Relaxed structures from a DFT study of a vacancy of Si next to interstitial H in SiC (F-43m); 3C polytype

They can include metastable forms, forms that only their symmetry keeps from distorting, and reference structures, such as a clean host or a free molecule. Many lattices were held, and may come from another functional. Learned potentials proposed many of the starting structures, and made any amorphous part.

A supercell with the defect (108 C, 1 H and 107 Si atoms, charge -1, net moment 2 μB), relaxed in HSE06:
216
Lattice="0 13.0701 0 -13.0701 0 0 0 0 13.0701" pbc="T T T"
Si -4.35 0 0
Si -6.534 2.178 -0.001
Si -2.163 2.169 0.001
Si -8.709 4.361 -0.001
Si -4.358 4.359 -0.001
Si -10.892 6.536 -0.001
Si -6.535 6.535 0
Si -2.177 6.534 -0.001
Si -8.711 8.713 -0.001
Si -4.361 8.709 0.001
Si 0 8.72 0
Si -10.9 10.907 0.001
Si -6.536 10.893 -0.001
Si -2.19 10.88 0.006
H -0.525 12.546 0.525
C -7.624 1.089 1.088
C -3.267 1.088 1.093
C -9.79 3.28 1.083
C -5.447 3.268 1.09
C -1.092 3.273 1.091
C -11.981 5.446 1.088
C -7.621 5.449 1.089
C -3.269 5.448 1.091
C -9.802 7.623 1.09
C -5.449 7.621 1.09
C -1.09 7.624 1.089
C -11.982 9.803 1.093
C -7.622 9.801 1.091
C -3.281 9.789 1.092
C -9.797 11.978 1.092
C -5.445 11.98 1.089
C -11.886 1.184 1.171
C -1.157 11.913 1.157
Si -6.536 0.001 2.177
Si -8.718 2.179 2.175
Si -4.354 2.177 2.176
Si -0.001 2.17 2.163
Si -10.891 4.352 2.175
Si -6.536 4.356 2.177
Si -2.177 4.356 2.176
Si -8.714 6.534 2.177
Si -4.358 6.534 2.178
Si 0.001 6.534 2.177
Si -10.893 8.716 2.176
Si -6.536 8.713 2.178
Si -2.181 8.711 2.181
Si -8.714 10.893 2.176
Si -4.359 10.889 2.181
Si -0.006 10.88 2.19
Si -10.9 13.068 2.163
Si -2.19 13.064 2.19
C -9.795 1.085 3.274
C -5.447 1.089 3.268
C -1.093 1.088 3.267
C -11.985 3.276 3.274
C -7.624 3.268 3.267
C -3.268 3.268 3.268
C -9.802 5.446 3.267
C -5.447 5.445 3.268
C -1.091 5.448 3.269
C -11.98 7.623 3.268
C -7.625 7.623 3.268
C -3.271 7.621 3.27
C -9.801 9.802 3.268
C -5.449 9.799 3.27
C -1.093 9.789 3.281
C -11.982 11.977 3.267
C -7.622 11.979 3.269
C -3.281 11.977 3.281
Si 0 0 4.35
Si -10.893 2.177 4.35
Si -8.711 0.001 4.357
Si -6.535 2.179 4.355
Si -2.176 2.177 4.354
Si -8.714 4.356 4.355
Si -4.356 4.356 4.356
Si 0.001 4.359 4.357
Si -10.891 6.535 4.355
Si -6.536 6.534 4.356
Si -2.179 6.534 4.357
Si -8.714 8.714 4.356
Si -4.358 8.712 4.358
Si -0.001 8.709 4.361
Si -10.893 10.894 4.354
Si -6.536 10.892 4.357
Si -2.181 10.889 4.359
Si -4.361 13.068 4.361
C -11.981 1.089 5.444
C -7.621 1.09 5.447
C -3.268 1.09 5.447
C -9.802 3.268 5.444
C -5.446 3.268 5.446
C -1.09 3.268 5.447
C -11.98 5.449 5.447
C -7.624 5.446 5.446
C -3.268 5.445 5.447
C -9.802 7.624 5.446
C -5.447 7.623 5.447
C -1.09 7.621 5.449
C -11.98 9.802 5.446
C -7.625 9.802 5.447
C -3.271 9.799 5.449
C -9.802 11.98 5.447
C -5.449 11.98 5.449
C -1.09 11.98 5.445
Si -10.892 0.001 6.534
Si -6.535 0 6.534
Si -2.177 0.001 6.535
Si -8.713 2.179 6.533
Si -4.355 2.179 6.535
Si 0.001 2.178 6.534
Si -10.891 4.357 6.533
Si -6.535 4.357 6.534
Si -2.178 4.356 6.536
Si -8.713 6.535 6.534
Si -4.356 6.534 6.535
Si 0 6.535 6.534
Si -10.891 8.714 6.535
Si -6.536 8.714 6.535
Si -2.179 8.713 6.536
Si -8.714 10.892 6.536
Si -4.358 10.892 6.536
Si 0.001 10.893 6.535
C -9.8 1.091 7.621
C -5.447 1.09 7.621
C -1.088 1.089 7.624
C -11.979 3.27 7.621
C -7.623 3.268 7.623
C -3.267 3.268 7.624
C -9.802 5.447 7.623
C -5.446 5.446 7.624
C -1.089 5.449 7.62
C -11.98 7.623 7.621
C -7.624 7.624 7.624
C -3.268 7.623 7.624
C -9.802 9.803 7.624
C -5.447 9.802 7.625
C -1.091 9.801 7.622
C -11.981 11.982 7.624
C -7.621 11.981 7.62
C -3.269 11.979 7.622
Si -13.068 0.002 8.719
Si -8.709 0.001 8.709
Si -4.358 0.001 8.711
Si -10.892 2.179 8.713
Si -6.533 2.179 8.713
Si -2.175 2.179 8.718
Si -8.713 4.357 8.713
Si -4.355 4.356 8.714
Si 0.001 4.361 8.709
Si -10.891 6.537 8.713
Si -6.534 6.535 8.713
Si -2.178 6.534 8.713
Si -8.714 8.715 8.714
Si -4.356 8.714 8.714
Si 0.001 8.713 8.711
Si -10.892 10.895 8.718
Si -6.536 10.892 8.714
Si -2.177 10.893 8.714
C -11.976 1.094 9.796
C -7.621 1.091 9.8
C -3.274 1.085 9.794
C -9.8 3.27 9.8
C -5.444 3.268 9.802
C -1.083 3.28 9.79
C -11.979 5.449 9.8
C -7.623 5.447 9.801
C -3.267 5.446 9.802
C -9.802 7.626 9.802
C -5.446 7.624 9.802
C -1.09 7.623 9.801
C -11.985 9.796 9.794
C -7.624 9.803 9.802
C -3.268 9.802 9.801
C -9.79 11.987 9.79
C -5.447 11.98 9.801
C -1.092 11.978 9.797
Si -10.898 0.005 10.897
Si -6.534 0.001 10.892
Si -2.163 -0.001 10.9
Si -13.065 2.172 10.897
Si -8.713 2.179 10.891
Si -4.35 2.177 10.892
Si -10.892 4.357 10.891
Si -6.533 4.357 10.891
Si -2.175 4.351 10.891
Si -8.713 6.537 10.891
Si -4.355 6.535 10.891
Si 0.001 6.536 10.892
Si -10.893 8.72 10.892
Si -6.535 8.715 10.891
Si -2.176 8.716 10.892
Si -8.718 10.895 10.891
Si -4.354 10.894 10.892
Si -0.001 10.907 10.9
C -1.17 1.184 11.886
C -11.886 11.9 11.886
C -9.796 1.094 11.976
C -5.444 1.089 11.981
C -11.976 3.274 11.976
C -7.621 3.27 11.978
C -3.274 3.275 11.985
C -9.8 5.449 11.978
C -5.447 5.449 11.98
C -1.088 5.446 11.98
C -11.981 7.626 11.981
C -7.621 7.623 11.98
C -3.268 7.623 11.98
C -9.795 9.796 11.985
C -5.447 9.802 11.98
C -1.093 9.803 11.982
C -7.624 11.982 11.981
C -3.267 11.977 11.982
Si -8.719 0.002 13.068
Si -10.897 2.173 13.065
Si -13.068 4.351 13.068

A supercell with the defect (108 C, 1 H and 107 Si atoms, charge -1), relaxed in HSE06:
216
Lattice="0 13.0701 0 -13.0701 0 0 0 0 13.0701" pbc="T T T"
Si -4.356 0 0.001
Si -0.001 0 -0.001
Si -6.534 2.177 0.001
Si -2.179 2.177 0.001
Si -8.713 4.355 0
Si -4.356 4.354 0.002
Si -0.001 4.356 0
Si -10.893 6.535 0.001
Si -6.534 6.534 0.001
Si -2.177 6.534 0.001
Si -8.714 8.713 0
Si -4.355 8.713 0
Si 0 8.712 0
Si -10.892 10.891 0
Si -6.533 10.892 -0.001
Si -2.178 10.892 0
C -11.981 1.088 1.088
C -7.625 1.085 1.084
C -3.267 1.088 1.088
C -9.804 3.264 1.085
C -5.445 3.266 1.089
C -1.086 3.267 1.085
C -11.984 5.445 1.085
C -7.624 5.445 1.088
C -3.265 5.446 1.086
C -9.803 7.625 1.088
C -5.443 7.624 1.087
C -1.088 7.624 1.089
C -11.981 9.802 1.089
C -7.624 9.804 1.085
C -3.266 9.802 1.089
C -9.803 11.979 1.088
C -5.445 11.975 1.083
C -1.089 11.98 1.089
Si -10.891 -0.001 2.177
Si -2.18 0.001 2.179
Si -8.708 2.177 2.178
Si -4.358 2.177 2.188
Si -0.003 2.177 2.178
Si -10.896 4.354 2.172
Si -6.535 4.354 2.185
Si -2.18 4.352 2.179
Si -8.713 6.533 2.179
Si -4.357 6.528 2.181
Si -0.001 6.533 2.178
Si -10.892 8.711 2.178
Si -6.533 8.717 2.173
Si -2.179 8.711 2.179
Si -8.713 10.891 2.177
Si -4.356 10.893 2.178
Si -0.001 10.891 2.178
Si -6.531 13.068 2.175
C -9.803 1.086 3.264
C -5.454 1.075 3.253
C -1.09 1.088 3.266
C -11.983 3.265 3.265
C -7.625 3.26 3.26
C -3.259 3.273 3.258
C -9.814 5.442 3.254
C -5.441 5.444 3.263
C -1.088 5.445 3.266
C -11.981 7.624 3.266
C -7.622 7.634 3.256
C -3.266 7.623 3.266
C -9.803 9.801 3.265
C -5.444 9.803 3.266
C -1.089 9.801 3.266
C -11.981 11.979 3.266
C -7.625 11.976 3.263
C -3.267 11.98 3.266
Si -8.711 4.34 4.346
Si -6.52 6.532 4.349
Si -8.709 0 4.355
Si -4.358 0.01 4.355
Si -0.003 0 4.355
Si -10.892 2.176 4.354
Si -6.511 2.204 4.382
Si -2.19 2.179 4.357
Si -4.393 4.328 4.388
Si -0.002 4.354 4.356
Si -10.889 6.532 4.355
Si -2.185 6.527 4.358
Si -8.711 8.711 4.355
Si -4.356 8.711 4.356
Si -0.001 8.711 4.356
Si -10.892 10.89 4.354
Si -6.534 10.892 4.356
Si -2.179 10.893 4.355
C -7.75 5.567 5.321
C -11.983 1.087 5.443
C -7.625 1.083 5.438
C -5.408 3.213 5.391
C -9.804 3.263 5.44
C -1.091 3.267 5.445
C -11.979 5.444 5.445
C -3.27 5.445 5.445
C -9.813 7.635 5.446
C -5.441 7.624 5.446
C -1.089 7.623 5.444
C -11.984 9.804 5.444
C -7.624 9.801 5.445
C -3.266 9.803 5.444
C -9.804 11.977 5.442
C -5.445 11.98 5.444
C -1.086 11.977 5.445
C -3.259 1.08 5.451
Si -6.535 0.006 6.532
Si -2.179 0.001 6.53
Si -8.712 2.168 6.518
Si -4.393 2.21 6.506
Si -0.002 2.178 6.532
Si -10.887 4.354 6.533
Si -2.188 4.355 6.533
Si -8.718 6.54 6.547
Si -4.346 6.54 6.539
Si -0.001 6.533 6.534
Si -10.897 8.718 6.535
Si -6.534 8.709 6.534
Si -2.175 8.716 6.535
Si -8.713 10.892 6.533
Si -4.356 10.893 6.533
Si -0.001 10.892 6.533
Si -10.896 13.064 6.532
H -5.987 4.861 7.038
C -9.814 1.076 7.621
C -5.441 1.085 7.623
C -1.088 1.088 7.624
C -11.979 3.267 7.623
C -3.27 3.268 7.624
C -9.807 5.449 7.628
C -1.089 5.445 7.624
C -11.983 7.626 7.625
C -7.625 7.628 7.63
C -3.256 7.635 7.627
C -9.804 9.804 7.625
C -5.445 9.802 7.624
C -1.086 9.805 7.624
C -11.984 11.977 7.623
C -7.624 11.979 7.623
C -3.265 11.978 7.624
C -7.752 3.142 7.747
C -5.39 5.512 7.69
Si -8.713 0.001 8.711
Si -4.357 0.002 8.707
Si -0.001 0.001 8.711
Si -10.89 2.177 8.71
Si -6.52 2.17 8.711
Si -2.185 2.181 8.705
Si -8.719 4.368 8.72
Si -4.345 4.361 8.718
Si -0.001 4.355 8.711
Si -10.894 6.536 8.715
Si -6.531 6.547 8.725
Si -2.176 6.536 8.714
Si -8.714 8.715 8.714
Si -4.353 8.715 8.715
Si 0 8.715 8.713
Si -10.892 10.893 8.712
Si -6.534 10.892 8.712
Si -2.177 10.893 8.712
C -11.981 1.088 9.802
C -7.622 1.078 9.813
C -3.266 1.088 9.801
C -9.814 3.268 9.814
C -5.441 3.268 9.802
C -1.089 3.266 9.801
C -11.983 5.446 9.804
C -3.256 5.448 9.813
C -7.625 5.452 9.806
C -9.804 7.626 9.804
C -5.443 7.637 9.815
C -1.087 7.626 9.805
C -11.981 9.803 9.803
C -7.624 9.804 9.804
C -3.264 9.804 9.804
C -9.803 11.98 9.802
C -5.443 11.979 9.802
C -1.088 11.981 9.802
Si -10.891 0 10.89
Si -2.179 0.001 10.889
Si -8.712 2.177 10.889
Si -4.355 2.178 10.889
Si -0.001 2.178 10.889
Si -10.897 4.357 10.897
Si -6.534 4.355 10.887
Si -2.175 4.357 10.894
Si -8.714 6.536 10.893
Si -4.353 6.537 10.893
Si 0 6.535 10.893
Si -10.892 8.714 10.892
Si -6.533 8.718 10.896
Si -2.177 8.714 10.892
Si -8.713 10.892 10.891
Si -4.355 10.892 10.891
Si 0 10.892 10.891
Si -6.533 13.065 10.895
C -9.803 1.087 11.979
C -5.444 1.088 11.981
C -1.089 1.088 11.979
C -11.984 3.266 11.982
C -7.624 3.267 11.979
C -3.266 3.266 11.981
C -9.804 5.446 11.982
C -5.445 5.445 11.98
C -1.086 5.446 11.982
C -11.981 7.625 11.981
C -7.624 7.626 11.982
C -3.264 7.626 11.982
C -9.803 9.802 11.98
C -5.444 9.805 11.982
C -1.088 9.803 11.981
C -11.981 11.98 11.98
C -7.624 11.977 11.982
C -3.266 11.981 11.98
Si -8.712 -0.001 13.069
Si -10.892 2.177 13.068
